Relaxed structures: In2Se3-tet on Bi2Te2S

In the stack, the two sheets are strained by up to about 3% to share a cell.

The stack (Bi14In14S7Se21Te14), relaxed in r2SCAN+rVV10:
70
Lattice="10.9511 0 0 -5.4755 9.4839 0 0 0 31.3165" pbc="T T F"
Te 0 0 6.907
Te 7.041 1.355 6.907
Te 3.129 2.709 6.908
Te -0.782 4.065 6.911
Te 6.257 5.42 6.908
Te 2.346 6.775 6.912
Te -1.565 8.128 6.911
Bi 4.691 0.905 8.731
Bi 0.783 2.253 8.732
Bi 7.821 3.611 8.731
Bi 3.915 4.969 8.73
Bi -0.001 6.323 8.727
Bi -3.914 7.68 8.735
Bi 3.132 9.034 8.733
S 2.358 0.444 10.518
S 9.392 1.819 10.523
S 5.474 3.161 10.531
S 1.569 4.513 10.535
S -2.357 5.863 10.528
S 4.68 7.228 10.518
S 0.785 8.586 10.53
Bi 0.003 0 12.323
Bi 7.044 1.353 12.294
Bi 3.122 2.71 12.305
Bi -0.776 4.07 12.314
Bi 6.255 5.426 12.305
Bi 2.342 6.772 12.317
Bi -1.563 8.12 12.313
Te 4.707 0.889 14.111
Te 0.78 2.253 14.149
Te 7.81 3.632 14.113
Te 3.897 4.954 14.132
Te -3.917 7.679 14.15
Te 3.145 9.042 14.138
Te 0.004 6.326 14.157
Se 0.312 0.167 17.626
Se 1.096 4.238 17.622
Se -2.04 6.943 17.625
Se 1.863 8.294 17.638
Se 4.211 1.537 17.677
Se 8.138 2.863 17.674
Se 5.018 5.598 17.651
In 8.922 0.605 18.824
In 1.856 1.983 18.823
In 5.786 3.339 18.833
In -1.245 4.695 18.816
In 2.654 6.041 18.817
In 6.575 7.401 18.823
In -0.476 8.743 18.82
Se 8.911 0.611 21.339
Se 1.867 1.978 21.338
Se 5.792 3.335 21.345
Se -1.25 4.686 21.332
Se 2.658 6.041 21.333
Se 6.571 7.4 21.337
Se -0.474 8.75 21.336
In 6.567 1.071 22.982
In -0.47 2.425 22.982
In 3.438 3.782 22.983
In 7.349 5.141 22.982
In 0.31 6.491 22.984
In 4.22 7.853 22.981
In -2.818 9.201 22.978
Se 4.221 1.523 24.247
Se 8.134 2.879 24.246
Se 1.091 4.235 24.25
Se 5 5.593 24.247
Se -2.037 6.944 24.248
Se 0.312 0.17 24.251
Se 1.873 8.298 24.251
